Relaxed surfaces of Ge2SeS (Pmc21)

Miller indices refer to the conventional cell with roughly a = 3.7 Å, b = 4.6 Å, c = 11.0 Å. A slab's termination, or an adsorbate's site, needn't be the most stable one. Unless it was free, the lattice is the bulk crystal's, which may come from another functional.

A (001) slab (4 Ge, 2 S and 2 Se atoms), relaxed in r2SCAN+D4 with the first 4 atoms held:
8
Lattice="3.6953 0 0 0 4.5336 0 0 0 21.9932" pbc="T T F"
S 1.848 1.077 9.305
Ge 0 4.044 9.643
Ge 1.848 2.914 12.35
Se 0 1.194 12.562
Ge 1.848 1.62 6.972
Se 0 3.344 7.173
S 1.848 3.473 14.704
Ge 0 0.513 15.009

A (010) slab (12 Ge, 6 S and 6 Se atoms), relaxed in r2SCAN+D4:
24
Lattice="3.6953 0 0 0 10.8008 0 0 0 28.4793" pbc="T T F"
Ge 0 4.733 7.482
Se 0 2.451 8.597
S 1.848 5.563 8.848
Ge 1.848 7.993 8.988
Ge 1.848 2.798 10.324
Se 0 7.951 10.712
S 1.848 0.447 10.864
Ge 0 5.438 11.491
Ge 0 0.109 12.426
S 1.848 5.817 13.036
Se 0 2.568 13.198
Ge 1.848 8.168 13.567
Ge 1.848 2.768 14.912
Se 0 7.968 15.282
S 1.848 0.417 15.443
Ge 0 5.509 16.053
Ge 0 0.038 16.989
S 1.848 5.847 17.615
Se 0 2.551 17.768
Ge 1.848 8.199 18.155
Ge 1.848 2.593 19.491
S 1.848 0.162 19.631
Se 0 7.851 19.883
Ge 0 10.134 20.997

A (012) slab (12 Ge, 6 S and 6 Se atoms), relaxed in r2SCAN+D4 with the first 8 atoms held:
24
Lattice="3.6953 0 0 0 14.1022 0 0 0 22.8486" pbc="T T F"
S 1.848 11.206 10.422
Se 0 0.205 10.783
Ge 1.848 7.692 10.973
Ge 0 4.274 11.089
Ge 0 11.954 11.839
Ge 1.848 1.473 11.964
S 1.848 5.539 12.071
Se 0 8.636 12.426
S 1.848 8.242 7.075
Se 0 11.319 7.242
Ge 1.848 5.829 7.437
Ge 0 1.354 8.341
Ge 1.848 12.563 8.427
Ge 0 9.055 8.462
S 1.848 2.754 8.892
Se 0 5.993 9.159
S 1.848 13.845 13.691
Se 0 3.122 14.143
Ge 1.848 10.736 14.434
Ge 1.848 4.738 14.513
Ge 0 7.354 14.604
Ge 0 0.042 15.265
S 1.848 8.577 15.586
Se 0 11.622 15.921

A (013) slab (16 Ge, 8 S and 8 Se atoms), relaxed in r2SCAN+D4 with the first 11 atoms held:
32
Lattice="3.6953 0 0 0 17.3679 0 0 0 25.3734" pbc="T T F"
Ge 1.848 0.773 10.673
Ge 1.848 10.219 11.278
Ge 0 14.568 11.274
Ge 0 6.893 12.075
Se 0 11.434 12.513
Se 0 2.845 12.589
S 1.848 8.329 12.785
S 1.848 17.102 12.855
Ge 1.848 4.324 13.493
Ge 0 0.75 14.094
Ge 1.848 13.769 14.098
Se 0 12.968 6.917
S 1.848 9.943 7.362
Ge 1.848 14.468 7.793
Ge 1.848 7.662 8.199
Ge 0 11.031 8.551
Se 0 16.699 9.753
Se 0 8.178 9.85
Ge 0 3.5 9.975
S 1.848 13.56 10.047
S 1.848 4.978 10.238
Ge 0 10.517 14.869
Se 0 6.351 15.295
Ge 1.848 8.001 15.337
Se 0 15.004 15.297
S 1.848 2.984 15.524
S 1.848 11.887 15.643
Ge 1.848 0.091 16.848
Ge 0 3.582 17.013
Ge 0 14.15 17.709
Se 0 1.25 18.137
S 1.848 15.587 18.375

A (014) slab (20 Ge, 10 S and 10 Se atoms), relaxed in r2SCAN+D4 with the first 18 atoms held:
40
Lattice="3.6953 0 0 0 21.1073 0 0 0 27.281" pbc="T T F"
S 1.848 10.006 11.051
Se 0 4.545 11.59
Ge 1.848 15.573 11.626
S 1.848 1.497 12.27
Ge 1.848 6.131 12.288
Se 0 16.942 12.688
Ge 0 12.383 12.86
Ge 0 2.67 13.361
S 1.848 13.901 13.371
Se 0 8.44 13.91
Ge 1.848 19.468 13.946
S 1.848 5.392 14.589
Ge 1.848 10.026 14.608
Se 0 20.837 15.008
Ge 0 16.278 15.18
Ge 0 6.565 15.681
S 1.848 17.796 15.691
Se 0 12.335 16.23
Se 0 17.657 6.912
Ge 1.848 19.269 7.566
S 1.848 14.73 7.792
Ge 0 15.983 8.806
Ge 1.848 12.58 8.923
Se 0 0.656 9.208
S 1.848 18.701 9.92
Ge 1.848 2.215 9.964
Se 0 13.322 10.494
Ge 0 19.91 10.957
Ge 0 8.536 11.175
Ge 1.848 13.944 15.965
Ge 1.848 2.265 16.255
S 1.848 8.978 16.794
Se 0 3.649 17.285
Ge 0 20.201 17.478
S 1.848 0.598 18.004
Ge 0 9.751 18.205
Ge 1.848 6.266 18.495
Se 0 7.593 19.615
Ge 0 3.107 19.78
S 1.848 4.624 20.257

A (014) slab (32 Ge, 16 S and 16 Se atoms), relaxed in r2SCAN+D4 with the first 19 atoms held:
64
Lattice="3.6953 0 0 0 21.1073 0 0 0 34.2407" pbc="T T F"
S 1.848 5.392 14.589
Ge 1.848 10.026 14.608
Se 0 20.837 15.008
Ge 0 16.278 15.18
Ge 0 6.565 15.681
S 1.848 17.796 15.691
Se 0 12.335 16.23
Ge 1.848 2.256 16.266
S 1.848 9.288 16.909
Ge 1.848 13.921 16.928
Se 0 3.625 17.327
Ge 0 20.173 17.5
S 1.848 0.584 18.011
Ge 0 10.46 18.001
Se 0 16.23 18.55
Ge 1.848 6.151 18.586
S 1.848 13.183 19.229
Ge 1.848 17.816 19.248
Se 0 7.52 19.647
Se 0 17.642 6.913
Ge 1.848 19.251 7.55
S 1.848 14.723 7.772
Ge 0 15.95 8.814
Ge 1.848 12.582 8.914
Se 0 0.656 9.185
Ge 1.848 2.208 9.92
S 1.848 18.701 9.916
Se 0 13.328 10.475
Ge 0 19.896 10.951
Ge 0 8.647 11.179
S 1.848 10.123 11.219
Se 0 4.59 11.531
Ge 1.848 15.588 11.63
S 1.848 1.503 12.238
Ge 1.848 6.121 12.28
Se 0 16.952 12.723
Ge 0 12.372 12.844
Ge 0 2.679 13.301
S 1.848 13.88 13.409
Se 0 8.421 13.913
Ge 1.848 19.457 13.93
Ge 0 2.799 19.78
S 1.848 4.381 20.313
Ge 0 14.369 20.319
Se 0 20.121 20.848
Ge 1.848 10.031 20.942
S 1.848 17.056 21.528
Ge 1.848 0.556 21.649
Se 0 11.395 21.984
Ge 0 6.87 22.111
Ge 0 18.218 22.637
S 1.848 8.334 22.697
Ge 1.848 4.461 22.882
Se 0 2.845 23.116
Ge 1.848 13.935 23.23
S 1.848 20.627 23.829
Se 0 15.305 24.261
Ge 0 10.752 24.461
S 1.848 12.251 24.976
Ge 0 0.301 25.226
Ge 1.848 17.941 25.484
Se 0 19.245 26.633
Ge 0 14.759 26.761
S 1.848 16.27 27.234

A (011) slab (12 Ge, 6 S and 6 Se atoms), relaxed in r2SCAN+D4 with the first 10 atoms held:
24
Lattice="3.6953 0 0 0 11.7137 0 0 0 26.4465" pbc="T T F"
Ge 1.848 7.095 11.136
Ge 0 10.029 11.13
Ge 1.848 1.615 12.033
S 1.848 10.947 12.443
S 1.848 5.134 12.548
Se 0 2.085 13.7
Se 0 7.989 13.812
Ge 0 5.428 14.123
Ge 0 0.07 15.311
Ge 1.848 8.85 15.316
Ge 0 7.981 7.658
Ge 1.848 0.773 7.988
S 1.848 3.226 8.358
S 1.848 9.202 8.557
Se 0 0.513 9.689
Se 0 6.137 9.666
Ge 0 3.412 9.938
Ge 1.848 3.632 16.286
S 1.848 1.093 16.575
S 1.848 6.709 16.55
Se 0 3.904 17.989
Se 0 9.897 17.962
Ge 0 6.556 18.132
Ge 1.848 11.383 18.728
